Relaxed structures from a DFT study of the I2 stacking fault on (0001) in a random wurtzite Al0.833B0.167N alloy

They can include metastable forms and reference structures, such as a clean host or a free molecule. Learned potentials proposed many of the starting structures, and made any amorphous part.

The alloy (Al60B12N72), relaxed in r2SCAN:
144
Lattice="9.0749 -5.2394 0 0 10.4787 0 1.5125 -0.8732 14.6039" pbc="T T T"
Al 2.974 3.459 0.205
Al 6.052 3.553 0.203
Al 1.494 6.056 0.224
Al 4.606 6.078 0.237
B 7.561 -4.279 0.295
Al 6.113 -1.759 0.33
B 8.996 -1.768 0.265
Al 3.088 -1.724 0.317
Al 7.577 0.845 0.281
Al 1.475 0.947 0.315
Al 4.505 0.853 0.334
Al 9.063 3.567 0.262
N 7.568 -4.326 1.915
N 9.046 -1.714 1.89
N 7.537 0.866 2.141
N 3.024 3.297 2.148
N 6.029 3.464 2.069
N 9.126 3.503 2.134
N 1.572 6.097 2.093
N 4.574 6.08 2.118
N 3.202 -1.632 2.207
N 5.883 -1.599 2.207
N 4.356 0.789 2.236
N 1.64 1.001 2.211
Al 9.056 -3.435 2.637
Al 7.554 4.382 2.626
Al 6.073 -3.431 2.692
Al 7.56 -0.88 2.748
Al 1.578 -0.813 2.72
B 2.989 1.713 2.734
Al 5.968 1.691 2.701
Al 9.095 1.702 2.714
Al 1.495 4.328 2.669
Al 4.521 4.315 2.714
Al 3.083 7.027 2.706
B 4.49 -0.83 2.762
N 4.553 -0.847 4.386
N 2.971 1.79 4.358
N 7.548 4.336 4.501
N 6.253 -3.368 4.596
N 8.876 -3.383 4.575
N 9.078 1.51 4.608
N 6.046 1.681 4.57
N 4.552 4.408 4.588
N 1.352 4.455 4.582
N 3.072 7.032 4.591
N 1.449 9.622 4.59
N 7.729 -0.992 4.673
Al 4.634 -2.56 5.15
Al 3.02 0.03 5.067
Al 4.528 2.608 5.111
Al 7.581 2.553 5.122
Al 1.429 2.655 5.096
Al 8.985 -5.181 5.16
B 7.578 -2.624 5.174
Al 6.12 -0.097 5.16
B 9.091 -0.065 5.165
Al 2.989 5.268 5.158
Al 6.119 5.301 5.194
Al 1.477 7.832 5.183
N 9.093 -0.02 6.807
N 7.436 -2.702 6.953
N 2.993 0.027 6.96
N 1.508 2.608 6.964
N 4.578 2.602 6.985
N 7.576 2.592 6.971
N 3.091 5.278 7.023
N 8.869 5.348 7.04
N 4.713 -2.519 7.055
N 6.078 -0.224 7.071
N 6.241 5.311 7.103
N 1.484 7.91 7.061
Al 9.002 -1.774 7.493
B 6.077 -1.809 7.567
Al 3.066 -1.724 7.595
Al 4.551 0.825 7.598
Al 7.59 0.848 7.581
Al 1.416 0.866 7.604
Al 3.043 3.484 7.578
Al 6.112 3.48 7.626
Al 1.512 6.109 7.582
B 7.573 6.067 7.599
Al 4.653 6.154 7.635
Al 8.988 3.556 7.686
N 6.097 -1.773 9.209
N 7.709 6.018 9.309
N 9.084 -1.703 9.381
N 3.052 3.444 9.42
N 1.311 0.754 9.484
N 4.487 0.875 9.463
N 7.586 1.1 9.493
N 6.201 3.373 9.5
N 4.604 6.042 9.5
N 1.524 6.114 9.459
N 3.009 8.717 9.452
N 8.895 3.595 9.592
Al 7.6 -2.676 9.907
Al 6.068 0.015 9.933
Al 4.573 -2.634 9.977
Al 2.948 -0.013 10.047
Al 9.053 0.046 10.041
Al 1.51 2.598 10.021
Al 6.178 5.153 10.041
B 9.024 5.244 10.008
Al 1.435 7.892 10.034
Al 4.578 2.633 10.109
B 7.479 2.705 10.099
Al 3.036 5.175 10.075
N 9.072 -5.177 11.626
N 7.598 -2.661 11.809
N 6.017 -0.019 11.798
N 7.356 2.716 11.767
N 3.001 0.015 11.902
N 9.038 -0.003 11.895
N 1.714 2.705 11.9
N 6.079 5.046 11.943
N 1.476 7.85 11.901
N 4.55 7.793 11.852
N 4.529 2.797 12.004
N 3.008 5.024 11.985
Al 6.076 -1.765 12.425
Al 4.531 0.927 12.435
Al 7.497 0.919 12.402
Al 8.995 3.572 12.357
Al 3.036 -1.753 12.469
Al 9.15 -1.77 12.468
Al 1.491 0.921 12.474
B 2.988 3.478 12.526
B 5.969 3.525 12.462
Al 4.55 6.003 12.459
Al 1.505 6.075 12.471
Al 7.597 6.061 12.455
N 6.02 3.481 14.084
N 2.85 3.368 14.188
N 6.128 -1.763 14.272
N 3.059 -1.707 14.342
N 4.528 0.843 14.272
N 7.559 0.88 14.286
N 9.082 3.755 14.293
N 4.57 6.102 14.322
N 1.501 6.151 14.319
N 7.746 -4.434 14.354
N 10.423 -4.273 14.394
N 9.233 -1.846 14.352

The alloy (Al60B12N72), relaxed in r2SCAN:
144
Lattice="9.0749 -5.2394 0 0 10.4787 0 -1.5125 -0.8732 14.6051" pbc="T T T"
Al 2.981 3.444 0.19
Al 6.056 3.544 0.219
Al 1.501 6.071 0.245
Al 4.598 6.068 0.227
B 7.539 -4.271 0.308
Al 6.112 -1.769 0.322
Al 3.104 -1.727 0.334
B 9.001 -1.746 0.272
Al 4.517 0.842 0.338
Al 1.495 0.938 0.294
Al 7.587 0.861 0.269
Al -0.008 8.831 0.262
N 7.526 -4.29 1.94
N -0.028 3.561 1.903
N 7.565 0.919 2.118
N 3.036 3.273 2.113
N 6.04 3.454 2.091
N 4.543 6.05 2.094
N 1.574 6.134 2.123
N 0.05 8.825 2.128
N 3.231 -1.634 2.236
N 5.876 -1.607 2.19
N 4.382 0.771 2.245
N 1.671 0.999 2.17
Al 0.008 1.808 2.571
Al 1.541 4.334 2.645
Al 7.535 4.424 2.65
Al 5.975 -3.423 2.727
Al 1.613 -0.787 2.724
Al 7.508 -0.821 2.698
B 3.018 1.671 2.722
Al 5.983 1.673 2.72
Al 4.506 4.287 2.695
Al 0.031 7.042 2.697
Al 3.108 7.037 2.746
B 4.545 -0.86 2.809
N 3.019 1.713 4.351
N 4.682 -0.898 4.481
N -0.09 1.827 4.466
N 1.527 4.42 4.541
N 7.472 4.424 4.55
N 1.518 -0.815 4.582
N 7.427 -0.752 4.6
N 6.049 1.54 4.599
N 4.516 4.322 4.554
N 0.045 7.059 4.584
N 3.198 7.114 4.636
N 5.842 -3.374 4.651
Al 7.452 -2.545 5.148
Al 3.121 -0.041 5.116
B 6.057 -0.02 5.098
Al -0.044 0.055 5.126
Al 4.532 2.538 5.094
Al 1.521 2.618 5.056
Al -0.017 5.291 5.149
B 4.501 -2.573 5.212
Al 7.521 2.617 5.154
Al 3.092 5.305 5.208
Al 5.937 5.306 5.193
Al 1.598 7.925 5.204
N 4.361 -2.445 6.81
N 6.067 0.004 6.772
N 1.556 2.596 6.944
N 7.529 -2.628 7.008
N 3.035 -0.147 7.046
N -0.076 0.028 7.007
N 4.536 2.57 6.951
N 7.548 2.659 7.04
N 0.098 5.276 7.018
N 3.24 5.271 7.149
N 5.842 5.28 7.093
N 1.684 7.955 7.085
B 3.084 -1.76 7.485
Al 5.948 -1.741 7.47
Al 7.443 -4.373 7.646
Al 1.506 0.83 7.588
Al 4.563 0.838 7.571
Al 7.572 0.857 7.554
Al 3.073 3.428 7.633
Al 0.019 3.477 7.566
Al 0.04 8.749 7.608
Al 5.981 3.476 7.688
Al 1.649 6.156 7.658
B 4.573 5.749 7.759
N 3.091 -1.768 9.182
N 4.679 5.944 9.312
N 6.049 -1.717 9.369
N 7.575 0.858 9.441
N 0.033 3.432 9.414
N 7.351 -4.498 9.515
N 1.457 0.866 9.459
N 4.568 1.095 9.491
N 3.173 3.345 9.505
N 1.587 6.031 9.516
N -0.019 8.704 9.463
N 5.881 3.565 9.597
Al 4.57 -2.696 9.877
Al 3.048 0.006 9.917
Al 7.556 -2.644 10.019
Al 6.028 0.032 10.036
Al 7.493 2.627 10.044
B 6.023 5.201 10.039
Al 1.563 7.847 9.96
Al -0.077 -0.024 10.052
Al 1.546 2.614 10.117
B 4.457 2.676 10.105
Al 3.128 5.114 10.07
Al 0.011 5.164 10.07
N 6.05 5.278 11.637
N 4.576 -2.685 11.787
N 3 -0.031 11.785
N 4.335 2.702 11.768
N 1.534 7.786 11.838
N 7.764 -2.541 11.903
N -0.022 0.006 11.907
N 6.019 -0.012 11.893
N 7.53 2.599 11.908
N 1.505 2.787 12.009
N -0.017 5.015 11.982
N 3.052 5.032 11.954
Al 3.057 -1.777 12.413
Al 1.516 0.912 12.427
Al 4.473 0.908 12.4
Al 5.97 3.554 12.372
Al 7.544 -4.326 12.484
Al 6.123 -1.78 12.463
Al 7.561 0.827 12.479
B -0.038 3.478 12.529
B 2.946 3.509 12.471
Al 1.523 6.001 12.458
Al 4.573 6.046 12.455
Al 0.022 8.713 12.466
N 3.002 3.468 14.083
N -0.173 3.375 14.197
N 4.715 -4.438 14.347
N 3.11 -1.769 14.261
N 0.051 -1.717 14.336
N 1.521 0.832 14.257
N 4.537 0.879 14.281
N 7.563 0.926 14.325
N 6.051 3.758 14.304
N 1.546 6.104 14.319
N 7.4 -4.272 14.411
N 6.206 -1.84 14.353

The alloy (Al60B12N72), relaxed in r2SCAN:
144
Lattice="9.0749 -5.2394 0 0 10.4787 0 0 1.7465 14.6085" pbc="T T T"
Al 2.981 3.452 0.182
Al 6.061 3.549 0.216
Al 1.483 6.074 0.24
Al 4.59 6.062 0.217
B 7.557 -4.304 0.299
Al 6.111 -1.764 0.309
B 8.986 -1.764 0.272
Al 3.104 -1.715 0.335
Al 1.499 0.946 0.3
Al 4.531 0.865 0.342
Al 7.581 0.864 0.269
Al 0.001 8.83 0.26
N 9.021 -1.71 1.905
N 7.562 6.124 1.926
N 7.553 0.903 2.121
N 3.029 3.274 2.11
N 6.046 3.449 2.091
N 4.527 6.029 2.083
N 1.532 6.127 2.12
N 0.087 8.805 2.126
N 5.874 -1.621 2.179
N 1.686 1.002 2.185
N 3.247 8.857 2.243
N 4.417 0.794 2.253
Al 0.007 1.779 2.59
Al 1.506 4.32 2.621
Al 6.022 6.997 2.632
Al 7.492 -0.836 2.701
B 3.023 1.708 2.728
Al 9.065 1.797 2.724
Al 4.507 4.267 2.704
Al 7.567 4.348 2.677
Al 3.078 7.02 2.705
Al 1.632 9.695 2.739
B 4.562 -0.802 2.767
Al 6.022 1.695 2.785
N 3.043 1.764 4.361
N 8.989 -3.478 4.495
N 4.729 -0.748 4.454
N 1.435 4.396 4.5
N 6.05 6.925 4.499
N 7.385 -0.775 4.618
N 8.928 1.859 4.629
N 7.548 4.141 4.586
N 4.523 4.283 4.573
N 3.046 7.026 4.587
N 1.561 9.663 4.611
N 6.201 1.621 4.696
Al 3.142 0.049 5.115
B 6.068 -0.001 5.117
Al 1.491 2.613 5.068
Al 3.015 5.231 5.136
Al 6.058 5.158 5.131
Al 4.618 7.934 5.146
Al 7.474 -2.577 5.161
Al 8.984 0.054 5.154
Al 4.594 2.511 5.175
B 7.579 2.558 5.178
Al 9.028 5.214 5.156
Al 1.494 7.898 5.176
N 7.567 2.604 6.812
N 5.906 -0.099 6.945
N 7.358 -2.518 7.038
N 9.055 -0.002 7.013
N 3.206 0.093 7.032
N 1.466 2.625 6.959
N 3.065 5.224 7.005
N 6.056 5.209 6.976
N 9.036 5.291 7.04
N 1.581 7.898 7.036
N 4.553 2.392 7.08
N 4.732 7.938 7.071
Al 7.467 0.846 7.504
B 6.052 -1.781 7.576
Al 8.972 -1.757 7.613
B 4.556 0.798 7.563
Al 1.552 0.877 7.586
Al 3.024 3.44 7.6
Al 6.065 3.468 7.588
Al 9.068 3.49 7.578
Al 1.527 6.106 7.595
Al 4.598 6.11 7.624
Al 3.146 8.771 7.628
Al 7.47 6.173 7.686
N 4.578 0.841 9.208
N 6.193 -1.84 9.313
N 1.495 0.852 9.446
N 7.558 0.919 9.392
N 1.536 6.066 9.434
N 8.869 -1.868 9.491
N 2.966 3.494 9.464
N 6.068 3.721 9.496
N 4.687 5.999 9.5
N 0.007 8.736 9.456
N 3.094 8.661 9.495
N 7.38 6.213 9.593
Al 6.08 -0.059 9.916
Al 4.55 2.631 9.927
B 7.507 -2.613 10.01
Al 3.058 -0.018 9.977
Al 9.066 -0.021 10.024
Al 1.43 2.602 10.048
Al 7.536 2.669 10.043
Al 8.994 5.273 10.035
Al 4.664 7.776 10.048
Al 3.063 5.254 10.11
B 5.965 5.329 10.099
Al 1.522 7.799 10.075
N 7.559 -2.557 11.631
N 6.084 -0.042 11.82
N 4.508 2.599 11.791
N 5.843 5.339 11.763
N 3.04 -0.067 11.85
N 1.488 2.634 11.904
N 7.528 2.621 11.897
N 9.04 5.235 11.901
N 0.201 5.325 11.908
N 3.016 5.416 12.007
N 1.494 7.647 11.988
N 4.563 7.668 11.95
Al 4.561 0.858 12.427
Al 3.024 3.543 12.428
Al 5.984 3.543 12.398
Al 7.481 6.191 12.357
Al 6.084 -1.801 12.46
Al 9.054 -1.699 12.482
Al 1.529 0.865 12.47
Al 7.638 0.854 12.469
Al 9.069 3.462 12.474
B 1.475 6.104 12.528
B 4.462 6.14 12.461
Al 3.034 8.626 12.466
N 4.517 6.09 14.078
N 1.338 5.997 14.204
N 1.565 0.914 14.34
N 4.619 0.866 14.274
N 3.037 3.457 14.262
N 6.054 3.509 14.277
N 9.066 3.552 14.321
N 7.571 6.376 14.294
N 3.05 8.731 14.332
N 6.229 -1.824 14.363
N 8.916 -1.655 14.409
N 7.719 0.781 14.357

The alloy (Al60B12N72), relaxed in r2SCAN:
144
Lattice="9.0749 -5.2394 0 0 10.4787 0 -1.5125 0.8732 14.6033" pbc="T T T"
Al 2.991 3.454 0.204
Al 6.063 3.552 0.219
Al 1.485 6.056 0.238
Al 4.607 6.071 0.231
B 7.563 -4.28 0.305
Al 6.116 -1.763 0.305
B 8.987 -1.771 0.278
Al 3.103 -1.731 0.324
Al 7.577 0.848 0.262
Al 1.498 0.935 0.312
Al -0.004 8.811 0.274
Al 4.527 0.854 0.355
N 7.567 -4.313 1.932
N -0.056 3.521 1.913
N 7.524 0.872 2.102
N 3.053 3.276 2.138
N 6.054 3.463 2.097
N 1.53 6.09 2.115
N 4.559 6.061 2.107
N 3.241 -1.664 2.217
N 5.872 -1.612 2.163
N 1.696 0.969 2.197
N 0.068 8.761 2.153
N 4.407 0.777 2.276
Al 0.039 1.778 2.614
Al 1.506 4.287 2.635
Al 7.571 4.407 2.646
Al 6.035 -3.418 2.677
Al 1.636 -0.836 2.731
Al 7.481 -0.844 2.745
B 3.048 1.663 2.742
Al 4.531 4.306 2.716
Al -0.036 6.958 2.717
Al 3.061 6.995 2.703
B 4.557 -0.914 2.776
Al 6.016 1.699 2.754
N 4.688 -0.982 4.443
N 3.075 1.717 4.352
N 0.006 1.755 4.507
N 1.442 4.323 4.503
N 7.555 4.411 4.519
N 6.076 -3.262 4.57
N 4.562 4.401 4.581
N -0.217 6.838 4.606
N 2.984 6.978 4.566
N 1.554 9.551 4.586
N 7.366 -0.814 4.668
N 6.187 1.653 4.651
Al 7.549 -4.315 5.142
B 5.995 -1.717 5.09
Al 4.564 0.801 5.077
Al 1.565 0.854 5.104
Al -0.107 3.506 5.143
Al 3.009 3.474 5.065
Al 1.444 6.078 5.122
Al -0.023 8.678 5.114
Al 3.12 -1.752 5.188
B 7.479 0.849 5.182
Al 6.079 3.479 5.164
Al 4.562 6.209 5.161
N 5.869 -1.818 6.834
N 7.505 0.845 6.796
N 3.006 3.508 6.947
N 1.705 0.756 7.021
N 4.36 0.808 7.013
N -0.062 3.435 7.005
N 6.029 3.527 7.038
N 1.523 6.108 6.994
N 7.565 6.08 7.009
N 4.527 6.354 7.045
N 0.047 8.694 6.987
N 3.22 -1.673 7.114
B 4.581 -2.575 7.523
Al 5.972 -0.043 7.479
Al -0.03 5.228 7.531
Al 7.428 -2.64 7.569
Al 0.057 -0.027 7.576
B 3.096 -0.004 7.59
Al 1.511 2.579 7.584
Al 4.498 2.637 7.618
Al 7.572 2.595 7.561
Al 3.063 5.267 7.598
Al 1.616 7.87 7.606
Al 5.99 5.312 7.687
N 3.064 0.019 9.225
N 4.712 -2.689 9.304
N 6.074 0.04 9.368
N 7.591 2.621 9.448
N 0.011 5.214 9.391
N -0.018 10.463 9.443
N 7.352 -2.718 9.468
N 1.453 2.638 9.459
N 4.535 2.858 9.525
N 3.176 5.139 9.483
N 1.596 7.797 9.487
N 5.879 5.338 9.594
Al 4.578 -0.911 9.917
B 6.003 -3.463 9.998
Al 1.549 -0.881 9.984
Al 7.567 -0.89 10.029
Al -0.088 1.74 10.04
Al 3.023 1.786 9.977
Al 6.03 1.802 10.029
Al 7.488 4.398 10.046
Al 3.175 6.916 10.039
Al 1.544 4.402 10.096
B 4.449 4.458 10.092
Al 0.025 6.932 10.081
N 6.056 -3.421 11.628
N 4.575 -0.903 11.816
N 2.988 1.737 11.823
N 4.326 4.477 11.77
N 7.774 -0.786 11.906
N 6.016 1.749 11.888
N -0.024 1.764 11.901
N 7.528 4.36 11.908
N 3.06 6.802 11.942
N 1.528 9.541 11.856
N 1.501 4.552 12
N -0.012 6.774 11.988
Al 3.049 -0.012 12.431
Al 1.504 2.681 12.44
Al 4.474 2.678 12.401
Al 5.971 5.327 12.358
Al 7.545 -2.569 12.484
Al 0.014 -0.006 12.472
Al 6.133 -0.017 12.462
Al 7.559 2.586 12.472
B -0.025 5.228 12.527
B 2.961 5.275 12.458
Al 1.529 7.75 12.465
Al 4.579 7.813 12.452
N 3.008 5.223 14.083
N -0.166 5.114 14.202
N 6.213 -0.1 14.344
N 0.046 0.03 14.345
N 3.105 -0.012 14.273
N 1.521 2.585 14.276
N 4.539 2.635 14.281
N 7.554 2.665 14.319
N 6.065 5.505 14.304
N 1.542 7.842 14.33
N 4.725 -2.692 14.351
N 7.408 -2.529 14.409

The alloy (Al60B12N72), relaxed in r2SCAN:
144
Lattice="9.0749 -5.2394 0 0 10.4787 0 0 -1.7465 14.6032" pbc="T T T"
Al 2.992 3.453 0.201
Al 6.066 3.554 0.218
Al 1.487 6.058 0.24
Al 4.609 6.069 0.225
B 7.559 -4.28 0.303
Al 6.118 -1.763 0.303
B 8.986 -1.767 0.276
Al 3.105 -1.735 0.331
Al 1.498 0.935 0.313
Al 7.579 0.85 0.263
Al 9.072 3.572 0.274
Al 4.53 0.857 0.366
N 7.56 -4.313 1.926
N 9.018 -1.713 1.909
N 7.531 0.877 2.103
N 3.055 3.272 2.134
N 6.061 3.472 2.091
N 1.535 6.088 2.118
N 4.568 6.055 2.097
N 3.245 -1.674 2.23
N 5.876 -1.614 2.163
N 1.688 0.966 2.204
N 0.068 8.76 2.153
N 4.415 0.782 2.288
Al 0.021 1.783 2.604
Al 1.51 4.282 2.632
Al 7.575 4.413 2.647
Al 6.032 -3.419 2.687
Al 1.635 -0.843 2.734
Al 7.48 -0.837 2.749
B 3.04 1.666 2.746
Al 9.047 1.72 2.722
Al 4.533 4.303 2.713
Al 3.076 6.972 2.709
B 4.567 -0.919 2.78
Al 6.033 1.719 2.751
N 4.694 -0.978 4.436
N 3.057 1.709 4.351
N 9.028 -3.47 4.492
N 1.45 4.307 4.498
N 7.566 4.427 4.52
N 6.063 -3.251 4.584
N 1.555 -0.944 4.594
N 8.877 1.599 4.616
N 6.219 1.698 4.646
N 4.566 4.387 4.573
N 3.022 6.922 4.572
N 7.361 -0.79 4.676
Al 4.596 0.82 5.023
Al 3.134 -1.802 5.136
B 5.995 -1.699 5.099
Al 8.96 -1.718 5.131
Al 1.502 0.863 5.062
Al 9.043 3.434 5.134
Al 3.018 3.462 5.07
Al 1.461 6.056 5.123
Al 7.514 -4.313 5.164
B 7.494 0.887 5.194
Al 6.091 3.522 5.186
Al 4.602 6.168 5.224
N 7.523 0.906 6.829
N 5.872 -1.792 6.866
N 4.498 0.898 6.906
N 3.227 -1.882 7.034
N 9.002 -1.774 6.983
N 1.459 0.827 6.956
N 3.03 3.479 6.957
N 1.552 6.065 6.991
N 0.006 8.686 7.013
N 7.386 -4.452 7.055
N 6.039 3.727 7.07
N 4.718 6.19 7.137
B 4.6 -2.626 7.549
Al 7.436 -2.633 7.549
Al 6.011 0.018 7.51
Al 8.982 -5.28 7.61
Al 3.025 -0.041 7.562
Al 9.049 0.008 7.551
Al 1.489 2.603 7.554
Al 4.566 2.64 7.59
Al 7.5 2.666 7.646
Al 3.12 5.239 7.601
B 6.103 5.263 7.63
Al 1.573 7.824 7.579
N 4.6 -2.589 9.202
N 6.205 5.156 9.336
N 7.559 -2.566 9.423
N 2.968 0.02 9.441
N 1.529 2.589 9.408
N 0.008 5.272 9.44
N 1.503 7.848 9.446
N 8.879 -5.343 9.497
N 6.059 0.247 9.454
N 4.681 2.515 9.475
N 3.1 5.174 9.484
N 7.389 2.703 9.57
Al 6.078 -3.534 9.943
Al 4.55 -0.823 9.946
Al 9.073 -3.504 10.038
Al 7.532 -0.797 10.029
Al 4.669 4.283 10.049
B 7.514 4.388 10.005
Al 3.075 6.982 9.972
Al 1.44 -0.88 10.052
Al 3.057 1.776 10.102
B 5.97 1.839 10.059
Al 9.004 1.794 10.05
Al 1.52 4.32 10.071
N 7.566 4.428 11.627
N 6.081 -3.528 11.833
N 4.508 -0.879 11.802
N 5.843 1.851 11.756
N 3.047 6.922 11.849
N 1.497 -0.856 11.909
N 7.525 -0.859 11.889
N 9.044 1.747 11.91
N 0.208 1.835 11.912
N 4.566 4.176 11.947
N 3.016 1.928 12.003
N 1.494 4.157 11.982
Al 4.561 -2.625 12.434
Al 3.025 0.059 12.442
Al 5.985 0.062 12.405
Al 7.482 2.701 12.36
Al 9.059 -5.191 12.482
Al 7.642 -2.63 12.459
Al 9.07 -0.028 12.473
B 1.481 2.61 12.529
B 4.468 2.651 12.456
Al 3.037 5.132 12.462
Al 6.088 5.187 12.453
Al 1.534 7.852 12.475
N 4.522 2.6 14.08
N 1.348 2.497 14.202
N 6.237 -5.312 14.347
N 7.724 -2.716 14.342
N 1.562 -2.591 14.348
N 4.615 -2.627 14.279
N 3.037 -0.038 14.279
N 6.051 0.016 14.284
N 9.068 0.047 14.319
N 7.579 2.884 14.301
N 3.055 5.223 14.327
N 8.921 -5.148 14.409

The alloy (Al60B12N72), relaxed in r2SCAN:
144
Lattice="9.0749 -5.2394 0 0 10.4787 0 1.5125 0.8732 14.6109" pbc="T T T"
Al 7.579 0.85 0.245
Al 2.984 3.454 0.201
Al 6.064 3.554 0.217
Al 1.48 6.056 0.246
Al 4.611 6.072 0.239
B 7.556 -4.275 0.306
Al 6.115 -1.764 0.305
B 8.984 -1.765 0.27
Al 3.102 -1.733 0.33
Al 1.497 0.937 0.31
Al 4.524 0.853 0.348
Al 9.064 3.572 0.276
N 9.012 -1.704 1.897
N 7.551 6.184 1.93
N 7.525 0.887 2.082
N 3.034 3.283 2.135
N 6.054 3.483 2.093
N 1.511 6.093 2.124
N 4.563 6.071 2.115
N 5.87 -1.6 2.161
N 1.683 0.979 2.195
N 9.115 3.534 2.155
N 3.227 8.817 2.222
N 4.397 0.794 2.262
Al 9.096 -3.441 2.597
Al 7.482 -0.823 2.731
B 3.043 1.661 2.741
Al 6.016 1.714 2.724
Al 9.021 1.738 2.733
Al 1.488 4.289 2.651
Al 4.516 4.303 2.702
Al 7.557 4.441 2.667
Al 3.051 6.988 2.694
Al 6.028 7.087 2.717
Al 1.612 9.652 2.714
B 4.554 -0.901 2.784
N 4.67 -0.949 4.406
N 3.065 1.704 4.36
N 9.046 -3.439 4.48
N 1.406 4.313 4.532
N 2.972 6.945 4.549
N 7.383 -0.741 4.644
N 8.838 1.637 4.637
N 6.207 1.683 4.599
N 4.534 4.368 4.554
N 7.531 4.49 4.561
N 6.056 7.26 4.62
N 1.51 9.569 4.56
Al 4.615 0.811 5.05
Al 1.507 0.878 5.063
Al 2.985 3.453 5.064
Al 6.07 3.487 5.136
Al 9.018 3.483 5.14
Al 1.413 6.078 5.118
Al 4.561 6.165 5.131
Al 3.084 8.716 5.092
Al 8.915 -1.726 5.179
B 6.033 -1.577 5.164
B 7.451 0.861 5.174
Al 7.535 6.262 5.189
N 5.971 -1.461 6.75
N 7.381 0.812 6.85
N 1.528 0.847 6.963
N 4.669 0.811 6.959
N 2.98 3.439 6.956
N 6.049 3.533 6.997
N 9.05 3.504 7.025
N 1.443 6.057 6.986
N 4.585 6.127 6.998
N 3.048 8.698 6.968
N 8.9 -1.885 7.093
N 7.605 6.325 7.106
B 6.034 -0.016 7.342
Al 3.03 5.224 7.549
Al 4.664 7.929 7.521
Al 3.084 -0.026 7.551
Al 8.938 -0.035 7.556
Al 1.468 2.571 7.618
Al 4.542 2.591 7.567
Al 7.525 2.611 7.597
Al 6.1 5.269 7.644
Al 1.525 7.837 7.586
B 7.886 -2.807 7.749
Al 9.075 5.255 7.685
N 6.095 -0.013 9.156
N 7.752 -2.74 9.312
N 3.019 -0.022 9.428
N 9.077 0.038 9.424
N 4.491 2.621 9.449
N 3.063 5.191 9.407
N 4.655 7.796 9.436
N 1.34 2.498 9.506
N 7.572 2.836 9.521
N 6.214 5.122 9.511
N 1.556 7.861 9.472
N 8.947 5.33 9.599
Al 7.581 -0.926 9.909
Al 6.059 1.744 9.949
B 9.084 -3.522 10.041
Al 4.593 -0.889 9.953
Al 1.526 4.346 10.041
Al 2.971 1.72 10.058
Al 9.067 1.803 10.051
Al 4.583 4.374 10.113
B 7.476 4.429 10.109
Al 3.079 6.927 10.064
Al 6.188 6.894 10.051
Al 1.47 9.629 10.065
N 9.093 -3.442 11.641
N 4.555 -0.952 11.841
N 7.594 -0.93 11.809
N 6.022 1.718 11.808
N 7.366 4.46 11.772
N 9.049 1.744 11.906
N 3.017 1.751 11.915
N 1.729 4.446 11.913
N 6.087 6.792 11.948
N 1.492 9.594 11.922
N 4.54 4.538 12.011
N 3.027 6.766 11.98
Al 6.074 -0.028 12.428
Al 4.544 2.667 12.447
Al 7.501 2.664 12.404
Al 9.007 5.308 12.374
Al 7.609 -2.682 12.46
Al 3.052 -0.017 12.486
Al 9.155 -0.029 12.457
Al 1.509 2.662 12.491
B 3.001 5.225 12.533
B 5.982 5.265 12.469
Al 4.558 7.745 12.476
Al 1.524 7.817 12.475
N 6.032 5.224 14.091
N 2.858 5.118 14.201
N 9.232 -0.102 14.339
N 6.126 -0.016 14.273
N 4.545 2.584 14.28
N 7.559 2.636 14.284
N 9.088 5.504 14.309
N 4.566 7.839 14.342
N 1.509 7.906 14.32
N 7.748 -2.692 14.352
N 10.432 -2.529 14.414
N 3.07 0.027 14.359
